Relaxed structures from a DFT study of interstitial H in amorphous In2O3

They can include metastable forms and reference structures, such as a clean host or a free molecule. Learned potentials proposed many of the starting structures, and made any amorphous part.

A periodic cell (HIn72O108, charge +1), relaxed in HSE06:
181
Lattice="13.5936 0 0 0 13.5936 0 0 0 13.5936" pbc="T T T"
O 3.633 2.878 0.249
In 10.747 8.894 0.174
O 3.462 11.58 0.156
O 0.093 12.386 0.245
In 11.651 12.994 0.35
In 7.241 10.14 0.546
O 8.267 11.846 0.497
O 12.76 4.69 0.678
O 1.141 6.739 0.687
In 5.684 7.261 0.724
O 4.003 8.553 0.733
O 9.681 0.322 0.996
O 12.064 1.489 0.954
In 7.958 4.763 0.951
O 5.642 0.512 1.147
O 11.852 7.208 1.103
In 4.668 4.415 1.244
In 10.942 5.362 1.539
O 13.48 9.679 1.458
In 2.345 9.839 1.521
O 2.534 0.236 1.568
In 0.453 0.959 1.605
In 1.107 4.777 1.642
O 7.01 8.508 1.799
In 4.334 12.483 1.837
O 1.276 2.815 1.945
In 10.166 2.097 1.978
O 8.227 2.89 2.029
O 6.231 5.626 2.045
O 9.148 6.217 2.12
O 10.22 9.493 2.101
O 5.92 10.957 2.19
O 3.06 5.242 2.269
In 13.567 7.672 2.284
In 9.151 12.251 2.285
In 3.179 2.037 2.417
O 11.284 12.179 2.492
In 6.662 1.649 2.59
O 5.025 2.891 2.818
In 12.052 10.239 2.846
O 11.016 3.78 2.885
In 8.887 8.081 2.934
O 2.978 11.136 2.956
O 1.844 8.423 3.134
O 7.896 0.091 3.364
O 0.523 5.9 3.37
O 13.574 0.555 3.523
In 5.754 9.161 3.481
In 2.81 6.622 3.814
O 8.378 10.965 3.752
H 0.509 11.77 3.804
O 4.81 13.187 3.79
O 4.704 7.398 3.854
O 12.684 8.575 4.045
In 6.566 12.095 3.998
O 10.498 1.309 4.105
In 6.33 6.018 4.084
In 11.902 13.237 4.248
O 13.445 11.288 4.332
O 2.601 2.287 4.394
O 7.304 7.93 4.355
In 11.273 3.16 4.795
O 9.892 8.531 4.825
In 3.564 11.819 4.872
In 1.014 9.124 4.964
O 5.417 10.539 4.997
O 8.124 5.506 5.129
In 0.895 1.453 5.223
In 8.867 0.428 5.279
O 13.262 3.243 5.281
O 2.618 5.04 5.347
In 0.524 5.093 5.272
O 5.569 4.556 5.36
In 3.972 3.267 5.541
In 9.371 10.499 5.524
O 10.357 12.387 5.487
O 2.053 13.188 5.545
O 7.44 1.969 5.581
O 1.876 7.419 5.939
In 11.592 8.073 5.953
O 2.174 10.51 5.977
O 7.191 12.666 6.021
O 12.854 0.049 6.082
In 8.466 7.344 6.128
In 7.392 3.951 6.195
O 12.868 6.258 6.445
O 4.54 1.487 6.463
O 10.433 3.766 6.525
In 0.632 11.964 6.491
O 13.2 9.259 6.65
O 7.896 9.518 6.719
In 6.329 0.778 6.959
In 6.23 10.915 7.003
O 4.38 12.084 6.996
O 10.314 6.913 7.136
In 3.124 5.897 7.228
In 3.059 0.271 7.316
O 9.379 0.639 7.318
O 1.46 1.706 7.277
O 10.534 9.964 7.256
In 11.331 13.291 7.498
O 3.865 4.014 7.577
In 11.488 5.213 7.728
In 0.571 7.677 7.692
O 7.432 6.764 7.847
In 3.191 10.452 7.913
O 12.88 11.831 8.073
In 9.747 2.615 8.191
O 7.75 3.58 8.197
O 5.098 9.616 8.19
O 11.66 1.636 8.419
O 1.982 12.209 8.356
O 4.142 6.938 8.631
In 8.902 9.717 8.587
In 0.127 2.226 8.713
O 1.575 6.145 8.704
O 1.834 9.117 8.738
In 12.149 9.999 8.654
O 7.562 11.416 8.701
O 13.107 4.207 8.768
In 5.954 7.811 8.895
O 6.787 0.755 8.952
O 12.543 7.989 9.01
O 3.832 0.921 9.128
O 10.166 4.52 9.223
In 8.55 13.229 9.211
In 3.858 2.968 9.277
In 8.205 5.447 9.292
O 10.581 12.62 9.382
In 2.627 7.636 9.932
In 0.493 12.381 9.883
O 9.248 1.541 10.017
O 7.479 8.981 9.978
O 10.442 9.611 10.049
O 13.417 0.719 10.172
O 1.999 3.189 10.177
In 7.255 2.335 10.321
In 0.637 4.973 10.357
O 6.574 6.454 10.441
In 11.315 1.042 10.509
In 3.771 13.125 10.547
In 11.325 7.624 10.606
In 6.766 10.855 10.695
O 5.308 3.259 10.765
O 9.502 6.649 10.817
O 12.839 10.962 10.79
O 4.786 11.404 10.769
O 8.044 4.16 11.041
In 10.663 11.398 11.201
O 8.447 12.048 11.17
O 12.153 5.732 11.263
O 2.027 12.24 11.271
O 1.402 6.704 11.441
O 3.82 8.309 11.423
In 10.219 4.519 11.455
O 11.467 2.817 11.597
In 7.906 7.72 11.688
In 6.063 4.984 11.861
O 3.619 0.851 12.148
O 7.061 1.078 12.052
O 10.691 13.375 12.1
In 2.284 2.637 12.243
O 12.274 8.403 12.34
O 0.819 4.148 12.359
In 4.011 10.125 12.371
O 6.155 9.757 12.452
In 13.453 10.331 12.839
In 8.552 13.462 12.786
In 13.183 6.459 12.912
In 2.772 7.304 13.016
O 8.845 8.985 13.023
O 0.827 1.377 13.063
In 5.353 1.747 13.077
In 12.839 2.913 13.094
O 7.192 6.375 13.142
O 1.786 9.502 13.091
O 4.419 5.892 13.185
O 11.34 10.91 13.199
In 2.023 13.103 13.161
O 6.287 3.68 13.554
O 9.834 4.47 13.562

A periodic cell (HIn72O108, charge +1), relaxed in r2SCAN:
181
Lattice="13.5936 0 0 0 13.5936 0 0 0 13.5936" pbc="T T T"
O 9.832 4.4 0.006
O 3.505 11.598 0.111
In 10.783 8.923 0.201
O 0.129 12.378 0.221
O 3.632 2.848 0.308
In 11.663 12.993 0.355
In 7.296 10.135 0.526
O 8.319 11.85 0.466
O 12.749 4.694 0.659
O 1.149 6.747 0.68
In 5.687 7.259 0.72
O 4.012 8.563 0.706
O 9.661 0.37 0.981
O 12.089 1.475 0.978
In 7.961 4.757 0.991
O 11.85 7.214 1.079
O 5.654 0.57 1.235
In 4.673 4.399 1.282
In 10.944 5.371 1.545
O 13.495 9.689 1.469
In 2.299 9.832 1.506
O 2.549 0.188 1.577
In 0.469 0.904 1.607
In 1.106 4.758 1.607
O 7.034 8.499 1.782
In 4.382 12.478 1.818
In 10.167 2.108 1.999
O 1.25 2.793 1.956
O 8.215 2.924 2.136
O 6.229 5.623 2.058
O 9.152 6.245 2.118
O 10.262 9.54 2.129
O 5.996 10.979 2.159
O 3.053 5.233 2.253
In 13.551 7.665 2.282
In 9.189 12.259 2.271
In 3.157 2.007 2.433
O 11.316 12.233 2.443
In 6.652 1.686 2.747
O 11.039 3.796 2.891
In 12.104 10.276 2.945
O 3.149 11.027 2.916
O 4.97 2.916 2.981
In 8.913 8.119 2.95
O 1.837 8.427 3.122
O 0.519 5.886 3.333
O 7.939 0.092 3.372
In 5.745 9.171 3.422
O 0.116 0.559 3.584
O 8.424 10.959 3.748
In 2.807 6.626 3.783
O 4.701 7.408 3.824
O 4.828 13.157 3.81
In 6.616 12.093 3.998
O 10.569 1.313 4.116
In 6.347 6.04 4.094
O 12.665 8.479 4.069
In 12.016 13.159 4.26
O 2.554 2.214 4.426
O 7.299 7.955 4.352
H 1.608 13.258 4.403
O 13.151 11.245 4.522
In 11.198 3.223 4.824
O 9.892 8.539 4.849
In 3.643 11.674 4.847
In 0.942 9.134 4.937
O 5.486 10.503 5.004
O 8.179 5.52 5.096
In 8.913 0.459 5.267
In 0.747 1.683 5.292
O 2.649 5.006 5.302
In 0.527 5.27 5.302
O 1.995 13.074 5.29
In 4.03 3.246 5.425
O 13.18 3.428 5.38
O 5.594 4.608 5.411
O 7.415 1.996 5.49
In 9.408 10.532 5.539
O 10.374 12.434 5.538
O 1.752 7.328 5.873
O 2.196 10.457 5.934
In 11.566 8.132 6.032
O 7.216 12.664 6.031
O 12.893 0.154 6.112
In 8.451 7.362 6.135
In 7.448 3.981 6.206
O 4.536 1.429 6.358
In 0.5 11.85 6.375
O 10.309 3.819 6.546
O 12.786 6.316 6.498
O 13.235 9.284 6.716
O 7.913 9.513 6.722
In 6.347 0.801 6.934
O 4.352 12.088 6.946
In 6.256 10.923 7.014
In 3.16 5.826 7.196
In 3.054 0.268 7.256
O 9.335 0.681 7.333
O 1.484 1.702 7.271
O 10.252 6.978 7.255
O 10.585 9.958 7.258
O 3.894 3.94 7.531
In 11.324 13.317 7.484
In 0.57 7.661 7.713
In 11.445 5.243 7.764
O 7.368 6.702 7.811
In 3.167 10.455 7.888
O 12.845 11.859 8.061
In 9.735 2.623 8.23
O 7.706 3.547 8.226
O 5.091 9.645 8.204
O 1.912 12.233 8.164
O 11.662 1.663 8.422
O 4.136 6.949 8.567
In 8.942 9.68 8.577
In 0.152 2.243 8.748
O 1.599 6.109 8.684
In 12.198 10.005 8.709
O 7.589 11.402 8.699
O 13.088 4.221 8.761
O 1.822 9.131 8.754
In 5.946 7.816 8.886
O 6.736 0.727 8.954
O 12.555 7.968 9.048
O 3.813 0.905 9.09
In 8.538 13.233 9.214
In 3.836 2.956 9.268
O 10.139 4.515 9.259
In 8.175 5.453 9.31
O 10.581 12.646 9.388
In 0.521 12.405 9.81
In 2.643 7.62 9.912
O 7.5 8.952 9.95
O 9.225 1.539 10.056
O 1.947 3.161 10.147
O 10.45 9.606 10.066
O 13.435 0.727 10.189
In 7.214 2.334 10.305
In 0.613 4.981 10.362
O 6.541 6.457 10.449
In 11.321 1.036 10.507
In 11.294 7.615 10.619
In 3.872 13.14 10.551
In 6.801 10.829 10.687
O 5.256 3.245 10.796
O 12.861 10.974 10.75
O 4.824 11.382 10.781
O 9.472 6.631 10.851
O 8.009 4.15 11.065
In 10.655 11.407 11.203
O 8.459 12.05 11.173
O 2.075 12.251 11.182
O 12.143 5.717 11.267
O 1.393 6.713 11.422
O 3.868 8.265 11.399
In 10.2 4.503 11.487
O 11.492 2.821 11.589
In 7.874 7.737 11.711
In 6.05 4.974 11.88
O 7.018 1.044 12.025
O 10.701 13.386 12.106
O 3.644 0.858 12.152
In 2.309 2.636 12.245
O 12.295 8.421 12.327
O 0.863 4.16 12.39
O 6.205 9.663 12.43
In 4.037 10.085 12.374
In 13.466 10.334 12.808
In 8.563 13.498 12.777
In 13.18 6.478 12.907
In 2.778 7.282 13.001
O 8.886 9.001 13.014
O 1.808 9.501 13.048
O 0.851 1.363 13.054
In 5.373 1.744 13.12
In 12.858 2.896 13.106
In 2.044 13.088 13.113
O 4.415 5.863 13.19
O 7.204 6.354 13.155
O 11.364 10.924 13.184
O 6.292 3.664 13.592

A periodic cell (HIn72O108, charge +1), relaxed in HSE06:
181
Lattice="13.5936 0 0 0 13.5936 0 0 0 13.5936" pbc="T T T"
O 3.522 11.641 0.075
In 10.788 8.922 0.208
O 0.117 12.366 0.195
O 3.639 2.867 0.269
In 11.669 12.986 0.358
In 7.302 10.134 0.544
O 8.319 11.848 0.49
O 12.768 4.676 0.674
O 1.148 6.739 0.68
In 5.692 7.259 0.723
O 4.008 8.552 0.71
O 9.666 0.367 0.986
O 12.096 1.468 0.978
In 7.967 4.77 0.965
O 11.859 7.193 1.08
O 5.665 0.529 1.17
In 4.675 4.402 1.255
In 10.948 5.355 1.533
O 13.486 9.675 1.496
In 2.28 9.8 1.525
O 2.541 0.21 1.575
In 0.476 0.947 1.622
In 1.112 4.766 1.635
O 7.039 8.496 1.787
In 4.375 12.461 1.801
In 10.181 2.088 2.013
O 1.29 2.808 1.968
O 8.241 2.914 2.067
O 6.231 5.622 2.051
O 9.163 6.218 2.132
O 10.282 9.493 2.143
O 5.989 10.963 2.175
O 3.066 5.239 2.253
In 13.546 7.656 2.287
In 9.18 12.285 2.286
In 3.177 2.007 2.444
O 11.301 12.223 2.443
In 6.677 1.675 2.612
O 5.008 2.883 2.866
O 11.029 3.784 2.887
In 8.927 8.085 2.949
O 3.105 11.042 2.886
In 12.101 10.27 2.954
O 1.838 8.402 3.141
O 0.532 5.89 3.348
O 7.913 0.115 3.376
In 5.784 9.158 3.444
O 0.096 0.57 3.583
In 2.831 6.617 3.787
O 4.717 7.405 3.847
O 8.422 11.003 3.763
O 4.8 13.127 3.784
In 6.597 12.105 3.997
O 10.561 1.307 4.117
In 6.342 6.022 4.089
O 12.675 8.47 4.074
O 7.318 7.933 4.346
In 12.004 13.153 4.261
O 2.579 2.225 4.437
H 1.582 13.233 4.393
O 13.096 11.256 4.533
In 11.236 3.2 4.809
In 3.621 11.66 4.819
O 9.89 8.548 4.851
In 0.941 9.086 4.959
O 5.475 10.505 4.992
O 8.136 5.521 5.132
In 8.902 0.452 5.278
In 0.767 1.665 5.285
O 13.216 3.417 5.337
O 2.651 5.028 5.336
In 0.538 5.268 5.306
O 1.975 13.062 5.274
O 5.583 4.553 5.369
In 3.991 3.246 5.512
In 9.404 10.531 5.539
O 10.355 12.435 5.537
O 7.449 1.988 5.571
O 1.76 7.33 5.912
O 2.163 10.454 5.91
In 11.566 8.108 6.016
O 7.177 12.675 6.032
O 12.881 0.151 6.106
In 8.457 7.365 6.137
In 7.417 3.97 6.206
O 4.525 1.428 6.412
In 0.48 11.849 6.361
O 10.381 3.786 6.538
O 12.813 6.297 6.512
O 13.211 9.257 6.71
O 7.907 9.538 6.721
In 6.346 0.807 6.95
O 4.314 12.062 6.918
In 6.239 10.924 7.005
In 3.138 5.842 7.236
O 10.274 6.931 7.189
In 3.049 0.24 7.277
O 9.353 0.671 7.335
O 1.474 1.671 7.27
O 10.548 9.946 7.269
In 11.325 13.329 7.488
O 3.872 3.957 7.572
In 11.461 5.217 7.748
In 0.553 7.665 7.735
O 7.406 6.762 7.841
In 3.15 10.438 7.852
O 12.831 11.848 8.046
In 9.735 2.626 8.213
O 7.737 3.59 8.212
O 5.076 9.631 8.165
O 1.892 12.211 8.156
O 11.658 1.665 8.428
O 4.143 6.943 8.599
In 8.909 9.715 8.588
In 0.143 2.229 8.737
O 1.591 6.127 8.705
O 1.841 9.111 8.739
In 12.156 10.013 8.691
O 7.565 11.423 8.707
O 13.11 4.206 8.775
In 5.947 7.827 8.892
O 6.768 0.766 8.953
O 3.813 0.879 9.102
O 12.543 8 9.057
O 10.155 4.523 9.245
In 8.542 13.243 9.213
In 3.856 2.927 9.284
In 8.195 5.466 9.303
O 10.577 12.656 9.39
In 0.504 12.398 9.802
In 2.645 7.628 9.926
O 9.237 1.55 10.037
O 7.48 8.981 9.972
O 10.432 9.626 10.066
O 13.418 0.719 10.165
O 1.986 3.162 10.164
In 7.247 2.344 10.327
In 0.633 4.97 10.365
O 6.561 6.469 10.449
In 11.313 1.044 10.509
In 11.309 7.636 10.633
In 3.845 13.131 10.575
In 6.795 10.855 10.708
O 12.855 10.976 10.747
O 5.296 3.257 10.771
O 9.49 6.655 10.825
O 4.82 11.391 10.784
O 8.032 4.169 11.049
In 10.668 11.42 11.198
O 8.456 12.063 11.175
O 2.041 12.288 11.184
O 12.15 5.737 11.274
O 1.416 6.699 11.432
O 3.834 8.299 11.42
In 10.218 4.52 11.466
O 11.474 2.817 11.604
In 7.901 7.736 11.703
In 6.067 4.986 11.867
O 7.051 1.071 12.047
O 3.639 0.871 12.142
O 10.704 13.386 12.112
In 2.297 2.637 12.249
O 12.295 8.419 12.345
O 0.832 4.139 12.358
In 4.051 10.098 12.397
O 6.202 9.72 12.457
In 13.461 10.342 12.811
In 8.564 13.483 12.789
In 13.184 6.466 12.914
In 2.783 7.284 13.009
O 8.887 8.978 13.036
O 0.846 1.374 13.073
In 5.365 1.75 13.095
In 12.849 2.896 13.101
O 7.199 6.373 13.147
O 1.793 9.523 13.085
In 2.027 13.095 13.123
O 4.427 5.879 13.186
O 11.361 10.918 13.177
O 6.296 3.677 13.567
O 9.832 4.472 13.562

A periodic cell (HIn72O108, charge +1), relaxed in r2SCAN:
181
Lattice="13.5936 0 0 0 13.5936 0 0 0 13.5936" pbc="T T T"
In 10.792 8.909 0.194
O 3.478 11.643 0.157
O 3.617 2.782 0.308
O 0.08 12.378 0.256
In 11.624 12.987 0.345
In 7.314 10.09 0.499
O 8.248 11.854 0.466
O 12.773 4.713 0.675
O 1.161 6.771 0.692
In 5.671 7.263 0.737
O 4.012 8.602 0.747
O 11.989 1.541 0.887
O 9.625 0.36 0.967
In 7.961 4.763 0.956
O 5.657 0.556 1.104
O 11.868 7.218 1.098
In 4.682 4.38 1.244
O 13.506 9.696 1.462
In 2.299 9.906 1.534
In 0.315 1.068 1.626
In 1.136 4.798 1.601
In 10.956 5.366 1.557
O 2.386 0.154 1.748
In 4.579 12.431 1.735
O 7.048 8.484 1.79
In 10.131 2.12 1.978
O 1.292 2.836 1.96
O 6.237 5.612 2.04
O 8.196 2.926 2.091
O 9.156 6.231 2.109
O 10.255 9.531 2.115
O 5.998 10.923 2.172
O 3.087 5.228 2.261
In 13.587 7.688 2.289
In 9.145 12.252 2.26
H 2.306 12.938 2.338
O 11.267 12.223 2.406
In 3.163 2.065 2.482
In 6.646 1.649 2.646
O 5.013 2.904 2.902
O 11.051 3.781 2.895
In 8.927 8.102 2.941
In 12.095 10.28 2.913
O 2.904 11.385 2.861
O 1.892 8.486 3.139
O 7.9 0.08 3.356
O 0.591 5.916 3.36
In 5.795 9.141 3.474
O 13.5 0.722 3.55
O 8.392 10.937 3.742
O 4.857 13.215 3.713
In 2.822 6.633 3.803
O 4.729 7.383 3.825
In 6.6 12.086 4.033
O 10.495 1.301 4.079
In 6.368 6.002 4.078
O 12.704 8.496 4.056
In 11.934 13.172 4.222
O 2.575 2.29 4.435
O 7.324 7.926 4.359
O 13.086 11.287 4.464
In 11.284 3.13 4.81
O 9.909 8.534 4.833
In 3.554 11.88 4.843
In 0.986 9.126 4.968
O 5.388 10.539 4.962
O 8.191 5.503 5.102
In 8.887 0.454 5.274
In 0.854 1.504 5.289
O 2.666 5.026 5.333
In 0.553 5.141 5.285
O 13.255 3.304 5.368
O 5.614 4.581 5.397
O 7.418 1.973 5.533
In 4.024 3.267 5.516
In 9.411 10.52 5.525
O 10.34 12.422 5.516
O 2.015 13.207 5.572
O 1.858 7.386 5.912
In 11.6 8.088 5.977
O 2.162 10.541 5.951
O 7.212 12.66 6.03
O 12.825 0.156 6.08
In 8.476 7.348 6.131
In 7.465 3.953 6.196
In 0.476 11.921 6.22
O 4.533 1.437 6.361
O 10.377 3.768 6.523
O 12.852 6.274 6.455
O 13.222 9.254 6.686
O 7.907 9.515 6.703
O 4.388 12.101 6.929
In 6.319 0.784 6.954
In 6.234 10.917 6.99
In 3.165 5.88 7.214
O 10.299 6.944 7.197
In 3.056 0.283 7.327
O 9.375 0.665 7.33
O 1.498 1.752 7.325
O 10.579 9.983 7.258
In 11.343 13.294 7.484
O 3.931 4.002 7.579
In 11.476 5.217 7.728
In 0.578 7.651 7.7
O 7.401 6.733 7.82
In 3.181 10.482 7.901
O 13.009 11.851 8.028
In 9.763 2.612 8.221
O 7.729 3.552 8.224
O 5.095 9.643 8.2
O 11.685 1.635 8.445
O 4.144 6.957 8.618
In 8.925 9.706 8.571
O 1.606 6.123 8.707
O 1.82 9.137 8.728
In 12.209 10.013 8.663
O 7.566 11.409 8.685
O 2.266 12.286 8.653
In 0.15 2.246 8.766
O 13.093 4.229 8.771
O 6.796 0.737 8.938
In 5.956 7.825 8.887
O 12.562 7.972 9.028
O 3.948 0.942 9.108
O 10.153 4.52 9.234
In 8.565 13.22 9.196
In 3.836 2.97 9.288
In 8.189 5.449 9.293
O 10.609 12.585 9.354
In 2.632 7.654 9.926
In 0.497 12.365 9.865
O 9.254 1.524 10.048
O 7.484 8.976 9.957
O 10.44 9.582 10.044
O 13.459 0.714 10.231
O 1.942 3.167 10.16
In 7.237 2.332 10.282
In 0.619 5.002 10.362
O 6.553 6.452 10.437
In 3.597 13.037 10.42
In 11.334 1.021 10.513
In 11.308 7.619 10.6
In 6.742 10.86 10.665
O 12.811 10.935 10.73
O 9.482 6.631 10.837
O 4.766 11.413 10.792
O 5.249 3.218 10.852
O 8.016 4.151 11.052
In 10.632 11.37 11.195
O 8.451 12.035 11.154
O 12.152 5.723 11.277
O 1.388 6.734 11.443
O 3.853 8.299 11.417
O 1.942 12.082 11.355
O 11.491 2.84 11.536
In 10.199 4.519 11.463
In 7.879 7.736 11.687
In 6.053 4.982 11.869
O 7.031 1.056 11.995
O 3.522 0.793 12.106
O 10.686 13.362 12.085
In 2.28 2.616 12.237
O 12.302 8.424 12.322
O 0.865 4.166 12.39
O 6.172 9.707 12.426
In 3.994 10.14 12.365
In 13.473 10.351 12.796
In 8.54 13.483 12.758
In 13.188 6.503 12.912
In 5.324 1.742 12.982
In 2.782 7.33 13.019
O 8.894 8.989 12.998
O 0.823 1.38 13.124
In 12.819 2.961 13.062
O 7.193 6.373 13.147
O 1.816 9.521 13.077
In 1.966 13.098 13.142
O 4.404 5.88 13.193
O 11.352 10.91 13.176
O 6.28 3.656 13.559
O 9.85 4.413 13.586

A periodic cell (HIn72O108, charge +1), relaxed in HSE06:
181
Lattice="13.5936 0 0 0 13.5936 0 0 0 13.5936" pbc="T T T"
O 3.48 11.667 0.145
In 10.797 8.908 0.197
O 0.066 12.356 0.212
O 3.625 2.797 0.273
In 11.629 12.978 0.345
In 7.329 10.086 0.513
O 8.264 11.846 0.481
O 12.791 4.693 0.686
O 1.16 6.762 0.688
In 5.675 7.262 0.739
O 4.007 8.588 0.752
O 11.996 1.533 0.891
In 7.966 4.779 0.936
O 9.626 0.362 0.968
O 5.66 0.518 1.065
O 11.879 7.196 1.093
In 4.682 4.383 1.217
In 10.96 5.352 1.542
O 13.498 9.686 1.486
In 2.285 9.886 1.546
In 0.317 1.121 1.649
In 1.142 4.806 1.621
In 4.584 12.4 1.729
O 2.366 0.17 1.753
O 7.049 8.482 1.795
In 10.142 2.104 1.987
O 1.334 2.852 1.975
O 8.219 2.921 2.029
O 6.236 5.611 2.036
O 9.169 6.209 2.123
O 10.277 9.481 2.126
O 6.008 10.916 2.183
O 3.099 5.235 2.254
In 13.585 7.683 2.286
In 9.134 12.282 2.272
H 2.302 12.953 2.329
O 11.251 12.216 2.401
In 6.673 1.645 2.532
In 3.183 2.059 2.5
O 5.04 2.871 2.807
O 2.894 11.37 2.842
O 11.043 3.771 2.887
In 8.936 8.073 2.942
In 12.09 10.274 2.918
O 1.893 8.463 3.151
O 7.875 0.104 3.358
O 0.606 5.92 3.369
In 5.82 9.136 3.489
O 13.481 0.728 3.554
O 4.826 13.175 3.699
In 2.843 6.622 3.798
O 4.74 7.385 3.849
O 8.397 10.984 3.759
In 6.587 12.098 4.039
O 10.484 1.301 4.079
In 6.359 5.992 4.076
O 12.719 8.486 4.057
In 11.915 13.171 4.22
O 7.34 7.911 4.352
O 2.598 2.279 4.451
O 13.024 11.299 4.469
In 11.31 3.115 4.793
O 9.909 8.545 4.838
In 3.534 11.859 4.829
In 0.993 9.076 4.988
O 5.395 10.537 4.954
O 8.146 5.508 5.136
In 8.876 0.451 5.283
In 0.862 1.487 5.285
O 13.281 3.298 5.32
In 0.562 5.136 5.283
O 5.596 4.537 5.359
O 2.663 5.043 5.354
In 9.409 10.521 5.53
O 10.319 12.43 5.513
O 7.445 1.97 5.598
In 3.987 3.267 5.586
O 2.003 13.189 5.577
In 11.607 8.056 5.948
O 2.127 10.533 5.933
O 1.87 7.387 5.954
O 7.176 12.676 6.035
O 12.809 0.148 6.073
In 8.482 7.354 6.133
In 7.425 3.948 6.197
In 0.451 11.914 6.198
O 4.527 1.444 6.416
O 10.444 3.739 6.518
O 12.879 6.253 6.466
O 13.199 9.225 6.675
O 7.903 9.538 6.707
O 4.354 12.071 6.906
In 6.321 0.795 6.97
In 6.219 10.917 6.987
O 10.324 6.904 7.131
In 3.144 5.898 7.243
In 3.046 0.257 7.333
O 9.386 0.661 7.332
O 1.48 1.721 7.323
O 10.542 9.996 7.277
In 11.343 13.308 7.489
O 3.9 4.018 7.61
In 11.494 5.193 7.715
In 0.564 7.658 7.723
O 7.44 6.787 7.848
In 3.167 10.473 7.882
O 13.005 11.839 8.014
In 9.759 2.615 8.205
O 7.754 3.589 8.206
O 5.081 9.628 8.169
O 11.678 1.638 8.45
O 4.153 6.949 8.643
In 8.896 9.739 8.586
In 12.172 10.023 8.646
O 1.598 6.141 8.724
O 1.84 9.117 8.72
O 7.542 11.428 8.696
O 2.262 12.265 8.657
In 0.141 2.234 8.757
O 13.11 4.215 8.787
O 6.818 0.773 8.941
In 5.959 7.834 8.892
O 12.55 8.004 9.033
O 3.923 0.924 9.114
O 10.166 4.527 9.218
In 8.564 13.231 9.193
In 3.854 2.947 9.299
In 8.205 5.457 9.284
O 10.603 12.597 9.351
In 2.639 7.657 9.937
In 0.489 12.363 9.855
O 9.261 1.532 10.03
O 7.465 8.999 9.98
O 10.423 9.599 10.048
O 13.44 0.707 10.208
O 1.979 3.17 10.175
In 7.264 2.338 10.31
In 0.642 4.989 10.365
O 6.573 6.459 10.436
In 3.583 13.032 10.433
In 11.325 1.031 10.514
In 11.322 7.64 10.611
In 6.738 10.882 10.688
O 12.809 10.94 10.722
O 5.285 3.229 10.823
O 9.502 6.65 10.815
O 4.765 11.425 10.802
O 8.037 4.165 11.036
In 10.646 11.384 11.186
O 8.45 12.049 11.153
O 12.159 5.743 11.28
In 10.215 4.537 11.444
O 3.821 8.333 11.435
O 1.92 12.123 11.352
O 1.411 6.718 11.451
O 11.47 2.836 11.554
In 7.906 7.727 11.678
In 6.068 4.989 11.858
O 7.055 1.076 12.022
O 3.518 0.799 12.103
O 10.691 13.363 12.089
In 2.272 2.611 12.24
O 12.303 8.421 12.337
O 0.838 4.139 12.36
In 4.006 10.156 12.385
O 6.166 9.768 12.456
In 13.467 10.358 12.794
In 8.544 13.468 12.765
In 13.193 6.494 12.913
In 5.316 1.737 12.971
In 2.786 7.335 13.024
O 8.893 8.959 13.021
In 12.812 2.957 13.056
O 7.187 6.387 13.139
O 1.801 9.537 13.106
O 0.824 1.386 13.15
O 4.415 5.895 13.189
O 11.345 10.901 13.164
In 1.952 13.101 13.15
O 6.283 3.668 13.538
O 9.848 4.481 13.552
